Relaxed structures from a DFT study of Ni5Al3 (Cmmm)

They can include metastable forms and reference structures, such as a clean host or a free molecule. Learned potentials proposed many of the starting structures, and made any amorphous part.

A crystal (3 Al and 5 Ni atoms), relaxed in rev-vdW-DF2:
8
Lattice="3.3175 -3.7212 0 3.3175 3.7212 0 0 0 3.7462" pbc="T T T"
Ni 1.659 -1.861 0
Ni 0 0 0
Al 3.318 0 0
Ni 1.659 1.861 0
Al 3.318 -2.086 1.873
Ni 1.84 0 1.873
Ni 4.795 0 1.873
Al 3.318 2.086 1.873
